Relaxed point defects in Bi2Se3O10 (C2/c)

Each is one defect in a periodic cell, named by the atoms that it adds and removes. Nearby atoms may have rearranged, and its site needn't be the most stable one. Unless it was free, the lattice is the bulk crystal's, which may come from another functional.

Te in place of one Bi atom (Bi11O60Se18Te, charge +1), relaxed in r2SCAN:
90
Lattice="-4.8414 3.7838 -7.4423 3.1583 -7.5676 -7.4482 -7.9997 -11.3514 0.0059" pbc="T T T"
O -4.475 -8.488 -13.128
Se -2.414 -4.548 -13.055
O -8.598 -12.339 -12.977
O -9.087 -14.976 -12.623
Bi -5.605 -10.16 -12.251
O -6.262 -13.378 -12.099
O -5.956 -5.816 -11.985
O -2.654 -5.463 -11.695
Se -9.213 -11.873 -11.317
O -6.477 -8.316 -11.285
O -8.055 -10.609 -11.097
Se -5.495 -14.582 -11.034
O -0.012 -6.84 -11.01
Se -5.362 -7.001 -10.915
O -3.77 -9.663 -10.695
O -3.795 -2.056 -10.634
O -8.605 -13.068 -10.313
Bi -8.837 -8.696 -10.042
Bi -0.862 -4.97 -10.031
O -5.405 -11.41 -9.721
O -5.359 -3.906 -9.73
O -6.067 -14.144 -9.51
O -6.049 -6.621 -9.395
Se -4.044 -10.55 -9.315
Se -4.052 -2.986 -9.287
O -9.957 -10.462 -9.24
O -2.049 -6.635 -9.194
O -2.76 -11.519 -8.918
O -10.726 -7.71 -8.938
O -2.729 -3.901 -8.885
Bi 0.738 -8.689 -8.565
Bi -7.211 -4.953 -8.565
Bi -7.25 -12.501 -8.495
O -7.566 -9.293 -8.272
O 0.449 -5.563 -8.252
O -7.532 -1.689 -8.267
O -4.257 -9.617 -7.966
O -4.244 -17.206 -7.9
O -4.323 -2.118 -7.904
Se -2.773 -14.489 -7.692
Se -2.721 -7.019 -7.667
Se -2.693 0.471 -7.743
O -8.054 -14.406 -7.605
O -0.068 -10.549 -7.552
O -8.069 -6.789 -7.57
O -1.595 -0.854 -7.382
O -1.581 -8.312 -7.285
Se -6.962 -15.72 -7.181
Se -6.991 -8.11 -7.176
O -9.749 -4.589 -7.176
Se -6.945 -0.505 -7.193
O -5.371 -13.075 -6.971
O -5.356 -5.475 -6.957
O -5.322 2.13 -6.975
O -2.148 -13.372 -6.598
O -10.121 -9.714 -6.647
O -2.128 -5.823 -6.603
Bi -2.402 -10.188 -6.331
Te -10.618 -6.146 -6.27
Bi -2.423 -2.694 -6.324
O -6.974 -11.292 -6.026
O 1.108 -7.406 -5.988
O -6.958 -3.695 -5.976
O -7.714 -8.522 -5.68
O 0.319 -4.714 -5.677
Se -5.633 -12.176 -5.595
Se -5.632 -4.608 -5.573
O -3.588 -8.516 -5.473
O -3.538 -0.966 -5.476
O -4.335 -11.238 -5.191
O -4.318 -3.692 -5.136
Bi -8.862 -10.229 -4.851
Bi -0.828 -6.427 -4.823
O -1.12 -2.069 -4.549
O -5.885 -13.092 -4.242
O -5.897 -5.536 -4.229
Se -4.282 -8.134 -3.962
Se -4.274 -0.581 -3.982
O -9.699 -8.366 -3.843
O -1.667 -4.559 -3.828
O -3.166 -6.821 -3.575
Se -0.544 -3.242 -3.455
O -6.953 -9.572 -3.181
O -3.693 -9.326 -2.892
O -3.714 -1.762 -2.883
Bi -3.96 -4.934 -2.63
O -8.53 -11.399 -2.241
O -1.239 -2.821 -1.954
Se -7.175 -10.536 -1.859
O -5.101 -6.674 -1.691

Te in place of one Bi atom (Bi11O60Se18Te, charge -1), loosely relaxed in r2SCAN:
90
Lattice="-4.8414 3.7838 -7.4423 3.1583 -7.5676 -7.4482 -7.9997 -11.3514 0.0059" pbc="T T T"
O -2.31 -5.089 -14.478
O -4.414 -8.456 -13.131
Se -2.635 -4.061 -13.148
O -8.492 -12.466 -12.884
O -8.3 -15.238 -12.521
Bi -5.646 -10.119 -12.37
O -6.055 -13.541 -11.974
O -6.135 -5.797 -11.965
O -2.619 -5.104 -11.782
Se -9.141 -11.899 -11.312
O -6.514 -8.309 -11.323
O -8.025 -10.591 -11.139
Se -5.448 -6.963 -10.94
Se -5.295 -14.665 -10.811
O -3.808 -2.155 -10.736
O -3.877 -9.526 -10.612
O -8.517 -13.073 -10.27
Bi -0.871 -4.89 -10.32
Bi -8.83 -8.71 -9.989
O -5.391 -11.471 -9.757
O -5.354 -3.973 -9.698
O -6.129 -6.645 -9.404
O -5.954 -14.153 -9.349
Se -4.122 -10.509 -9.305
O -2.014 -6.606 -9.348
Se -4.037 -3.03 -9.346
O -9.835 -10.543 -9.242
O -2.758 -11.363 -8.911
O -10.804 -7.943 -8.882
O -2.697 -3.915 -8.94
Bi -7.261 -4.944 -8.517
Bi -7.23 -12.53 -8.435
Bi 0.686 -8.587 -8.442
O 0.448 -5.584 -8.289
O -7.525 -1.646 -8.265
O -7.53 -9.31 -8.239
O -4.285 -2.107 -7.995
O -4.22 -17.276 -7.94
O -4.452 -9.701 -7.893
Se -2.779 -6.978 -7.875
Se -2.625 0.439 -7.741
Se -2.667 -14.481 -7.608
O -0.137 -10.532 -7.561
O -8.065 -6.823 -7.574
O -8.031 -14.422 -7.549
O -1.796 -8.379 -7.512
O -1.569 -0.925 -7.412
Se -6.952 -15.791 -7.213
Se -6.955 -0.426 -7.213
Se -6.984 -8.122 -7.132
O -9.486 -4.274 -7.067
O -5.329 -13.076 -6.897
O -5.409 -5.548 -6.904
O -9.989 -9.795 -6.657
O -2.152 -5.876 -6.72
O -2.175 -13.175 -6.588
Bi -2.522 -10.175 -6.363
Bi -2.393 -2.724 -6.335
O 0.484 -7.811 -6.077
O -6.974 -11.32 -5.988
Te -10.504 -6.412 -5.998
O -6.876 -3.61 -6.007
O 0.356 -4.838 -5.696
O -7.737 -8.518 -5.642
Se -5.632 -4.603 -5.562
O -3.574 -0.992 -5.595
Se -5.626 -12.183 -5.534
O -3.662 -8.474 -5.451
O -4.269 -3.757 -5.157
O -4.361 -11.204 -5.118
Bi -0.928 -6.483 -4.91
Bi -8.807 -10.3 -4.745
O -1.11 -2.018 -4.586
O -5.876 -13.098 -4.184
O -5.959 -5.456 -4.184
Se -4.292 -0.547 -4.093
Se -4.351 -8.089 -3.934
O -1.733 -4.469 -3.887
O -3.167 0.787 -3.751
O -3.26 -6.762 -3.569
O -9.408 -8.515 -3.499
Se -0.619 -3.204 -3.439
O -6.791 -9.802 -3.208
O -3.746 -1.695 -3
O -3.761 -9.257 -2.834
Bi -3.993 -4.865 -2.596
O -8.569 -11.414 -2.292
O -1.352 -2.776 -1.965
Se -7.162 -10.654 -1.832
O -5.192 -6.54 -1.7

Te in place of one Bi atom (Bi11O60Se18Te, charge -3), loosely relaxed in r2SCAN:
90
Lattice="-4.8414 3.7838 -7.4423 3.1583 -7.5676 -7.4482 -7.9997 -11.3514 0.0059" pbc="T T T"
O -2.22 -4.934 -14.477
Se -2.645 -4.007 -13.095
O -4.4 -8.481 -12.962
O -8.532 -12.433 -12.947
O -8.311 -15.155 -12.457
O -6.056 -13.514 -12.032
Bi -5.625 -10.229 -11.99
O -6.063 -5.853 -11.879
O -2.607 -5.122 -11.789
Se -9.241 -11.851 -11.409
O -8.235 -10.467 -11.32
O -6.504 -8.361 -11.119
Se -5.297 -14.631 -10.848
Se -5.421 -6.976 -10.843
O -3.774 -2.158 -10.757
O -3.823 -10.042 -10.614
O -8.558 -12.94 -10.316
Bi -0.885 -4.894 -10.266
Bi -8.856 -8.629 -10.059
O -5.958 -11.151 -9.869
O -5.407 -3.865 -9.675
O -5.914 -14.036 -9.401
O -2.096 -6.614 -9.376
Se -4.034 -11.187 -9.332
O -6.064 -6.585 -9.289
Se -4.049 -2.987 -9.347
O -9.873 -10.485 -9.246
O -10.836 -7.871 -8.899
O -2.754 -3.926 -8.923
O -2.194 -11.088 -8.811
Bi -7.216 -12.348 -8.562
Bi -7.334 -4.922 -8.535
Bi 0.75 -8.598 -8.412
O 0.426 -5.681 -8.334
O -7.636 -9.274 -8.223
O -7.494 -1.613 -8.14
O -4.268 -17.19 -8.003
O -4.248 -2.013 -8.025
O -4.358 -10.269 -7.896
Se -2.784 -7.085 -7.888
Se -2.662 0.507 -7.75
O -0.147 -3.173 -7.679
Se -2.651 -14.455 -7.587
O -1.748 -8.436 -7.572
O -8.103 -6.796 -7.576
O 0.073 -10.488 -7.374
O -1.606 -0.84 -7.382
Se 0.968 -4.446 -7.3
Se -7.027 -8.101 -7.151
O -9.535 -4.353 -7.116
Se -6.881 -0.484 -7.004
O -5.447 -13.114 -6.86
O -5.464 -5.604 -6.817
O -10.045 -9.717 -6.654
O -2.183 -5.959 -6.737
O -2.177 -13.174 -6.591
Bi -2.453 -10.402 -6.623
Bi -2.381 -2.683 -6.358
O 0.487 -7.843 -6.064
O -6.899 -11.141 -6.005
Te -10.527 -6.381 -6.027
O -6.928 -3.642 -5.958
O 0.367 -4.891 -5.75
O -7.785 -8.458 -5.643
O -3.598 -0.965 -5.598
Se -5.655 -12.144 -5.537
O -3.601 -8.6 -5.508
Se -5.65 -4.592 -5.522
O -4.277 -3.722 -5.218
O -4.283 -11.324 -5.116
Bi -0.973 -6.5 -4.915
Bi -8.818 -10.262 -4.778
O -1.063 -1.979 -4.643
O -6.023 -12.973 -4.155
O -5.93 -5.391 -4.096
Se -4.268 -0.554 -4.069
Se -4.265 -8.173 -4.008
O -1.661 -4.433 -3.954
O -3.193 0.835 -3.777
O -3.166 -6.906 -3.572
O -9.425 -8.474 -3.492
Se -0.558 -3.176 -3.498
O -6.819 -9.761 -3.256
O -3.612 -1.676 -3.026
O -3.756 -9.367 -2.842
Bi -3.948 -4.82 -2.46
O -8.595 -11.366 -2.327
O -1.257 -2.764 -2.001
Se -7.193 -10.592 -1.868
O -5.135 -6.524 -1.691

Te in place of one Bi atom (Bi11O60Se18Te, charge -2, atomic moments summing to 0.8 μB), loosely relaxed in r2SCAN:
90
Lattice="-4.8414 3.7838 -7.4423 3.1583 -7.5676 -7.4482 -7.9997 -11.3514 0.0059" pbc="T T T"
O -2.292 -5.045 -14.476
O -4.366 -8.464 -13.103
Se -2.631 -4.036 -13.134
O -8.487 -12.519 -12.94
O -8.265 -15.281 -12.496
Bi -5.6 -10.138 -12.306
O -6.06 -13.555 -11.967
O -6.105 -5.827 -11.918
O -2.618 -5.08 -11.77
Se -9.15 -11.936 -11.358
O -8.033 -10.614 -11.198
O -6.416 -8.341 -11.246
O -0.078 -6.778 -11.172
Se -5.391 -6.969 -10.881
Se -5.322 -14.672 -10.736
O -3.842 -2.1 -10.677
O -3.81 -9.524 -10.542
O -8.571 -13.09 -10.31
Bi -0.843 -4.861 -10.301
Bi -8.911 -8.717 -10.175
O -5.385 -11.44 -9.76
O -5.35 -3.99 -9.713
O -6.088 -6.643 -9.359
O -5.986 -14.121 -9.302
O -9.933 -10.542 -9.343
Se -4.095 -10.534 -9.261
O -2.039 -6.567 -9.328
Se -4.064 -3.024 -9.321
O -2.752 -11.427 -8.879
O -10.837 -7.927 -8.943
O -2.703 -3.876 -8.92
Bi 0.697 -8.582 -8.452
Bi -7.275 -4.969 -8.468
Bi -7.241 -12.429 -8.311
O -7.544 -9.338 -8.289
O 0.44 -5.526 -8.251
O -7.473 -1.654 -8.253
Se -2.77 -6.981 -7.85
O -4.369 -2.153 -7.944
Se -2.714 0.462 -7.85
O -4.423 -9.751 -7.833
Se -2.593 -14.494 -7.573
O -8.065 -6.835 -7.568
O -8.043 -14.361 -7.472
O -0.073 -10.541 -7.547
O -1.773 -8.345 -7.478
O -1.706 -0.935 -7.517
Se -6.967 -15.729 -7.177
Se -7.003 -8.179 -7.182
Se -6.907 -0.442 -7.187
O -5.349 -12.764 -6.957
O -9.435 -4.313 -7.05
O -5.396 -5.58 -6.853
O -10.054 -9.799 -6.752
O -2.167 -5.856 -6.692
O -2.046 -13.193 -6.58
Bi -2.445 -2.696 -6.351
Bi -2.478 -10.244 -6.3
O -7.402 -11.581 -6.09
O 0.494 -7.804 -6.067
Te -10.469 -6.448 -5.975
O -6.842 -3.616 -5.97
O -7.764 -8.574 -5.686
O 0.372 -4.825 -5.656
O -3.633 -0.983 -5.57
Se -5.638 -11.853 -5.549
Se -5.614 -4.626 -5.521
O -3.686 -8.546 -5.413
O -4.246 -3.786 -5.113
O -3.949 -11.46 -5.029
Bi -8.867 -10.342 -4.853
Bi -0.939 -6.455 -4.907
O -1.215 -2.008 -4.556
O -5.869 -12.921 -4.257
O -5.953 -5.46 -4.137
Se -4.335 -0.553 -4.053
Se -4.352 -8.092 -3.909
O -1.73 -4.479 -3.84
O -3.251 -6.759 -3.591
O -9.411 -8.51 -3.454
Se -0.631 -3.179 -3.451
O -6.791 -9.919 -3.404
O -3.768 -1.701 -2.967
O -3.771 -9.247 -2.788
Bi -3.965 -4.867 -2.564
O -8.609 -11.384 -2.313
Se -7.17 -10.632 -1.945
O -1.306 -2.76 -1.946
O -5.117 -6.575 -1.674
O -7.33 -9.568 -0.7

Te in place of one Bi atom (Bi11O60Se18Te, atomic moments summing to 0.8 μB), loosely relaxed in r2SCAN:
90
Lattice="-4.8414 3.7838 -7.4423 3.1583 -7.5676 -7.4482 -7.9997 -11.3514 0.0059" pbc="T T T"
O -4.423 -8.482 -13.128
Se -2.505 -4.276 -13.131
O -8.563 -12.381 -12.929
O -8.597 -15.084 -12.58
Bi -5.639 -10.133 -12.318
O -6.204 -13.468 -12.015
O -6.028 -5.791 -11.994
O -2.595 -5.252 -11.76
Se -9.187 -11.857 -11.307
O -6.496 -8.29 -11.325
O -8.048 -10.57 -11.124
O -0.007 -6.807 -11.11
Se -5.388 -6.971 -10.951
Se -5.421 -14.609 -10.907
O -3.78 -2.135 -10.715
O -3.845 -9.597 -10.642
O -8.573 -13.031 -10.274
Bi -0.847 -4.932 -10.162
Bi -8.815 -8.683 -9.991
O -5.387 -11.484 -9.729
O -5.375 -3.916 -9.711
O -6.069 -14.177 -9.411
O -6.053 -6.616 -9.416
Se -4.087 -10.546 -9.305
O -2.02 -6.623 -9.286
Se -4.039 -3.011 -9.329
O -9.88 -10.486 -9.219
O -2.747 -11.439 -8.914
O -10.778 -7.841 -8.89
O -2.725 -3.932 -8.917
Bi 0.699 -8.649 -8.522
Bi -7.243 -4.965 -8.54
Bi -7.249 -12.505 -8.441
O -7.507 -9.336 -8.265
O 0.45 -5.553 -8.291
O -7.509 -1.667 -8.268
O -4.28 -2.088 -7.976
O -4.368 -9.683 -7.918
O -4.284 -17.32 -7.828
Se -2.747 -7.002 -7.786
Se -2.709 -14.491 -7.651
Se -2.652 0.479 -7.726
O -0.094 -10.546 -7.555
O -8.048 -6.855 -7.621
O -0.058 -3.052 -7.551
O -1.697 -8.358 -7.415
O -1.58 -0.866 -7.369
Se -6.954 -15.741 -7.207
Se -6.95 -8.137 -7.169
Se -6.935 -0.467 -7.203
O -9.653 -4.435 -7.111
O -5.372 2.321 -7.025
O -5.351 -13.083 -6.913
O -5.399 -5.536 -6.916
O -2.13 -5.857 -6.678
O -2.143 -13.26 -6.603
O -10.041 -9.732 -6.633
Bi -2.472 -10.189 -6.346
Bi -2.421 -2.696 -6.324
O 0.67 -7.708 -6.084
Te -10.612 -6.29 -6.129
O -6.961 -11.299 -5.997
O -6.938 -3.667 -5.995
O -7.673 -8.533 -5.667
O 0.39 -4.812 -5.691
Se -5.647 -4.612 -5.564
Se -5.624 -12.183 -5.546
O -3.635 -8.5 -5.47
O -3.584 -0.973 -5.542
O -4.309 -3.723 -5.159
O -4.34 -11.227 -5.137
Bi -0.882 -6.456 -4.872
Bi -8.814 -10.258 -4.799
O -1.114 -2.024 -4.576
O -5.888 -13.081 -4.188
O -5.941 -5.485 -4.19
Se -4.319 -8.11 -3.953
Se -4.295 -0.549 -4.039
O -1.7 -4.493 -3.898
O -9.56 -8.437 -3.695
O -3.219 -6.785 -3.595
Se -0.582 -3.215 -3.465
O -6.881 -9.637 -3.104
O -3.746 -1.722 -2.951
O -3.714 -9.293 -2.875
Bi -3.98 -4.904 -2.609
O -8.561 -11.405 -2.264
O -1.303 -2.803 -1.977
Se -7.184 -10.607 -1.801
O -5.107 -6.617 -1.697
